Relaxed surfaces of Cu3SbTe (P4/nmm)

Miller indices refer to the conventional cell with roughly a = 4.0 Å, c = 12.3 Å. A slab's termination, or an adsorbate's site, needn't be the most stable one. Unless it was free, the lattice is the bulk crystal's, which may come from another functional.

A (001) slab (6 Cu, 2 Sb and 2 Te atoms), relaxed in r2SCAN:
10
Lattice="4.0076 0 0 0 4.0076 0 0 0 23.5493" pbc="T T F"
Te 3.006 3.006 7.141
Cu 3.006 1.002 8.765
Cu 1.002 3.006 8.765
Cu 3.006 3.006 10.334
Sb 1.002 1.002 10.593
Sb 3.006 3.006 12.956
Cu 1.002 1.002 13.216
Cu 3.006 1.002 14.784
Cu 1.002 3.006 14.784
Te 1.002 1.002 16.408
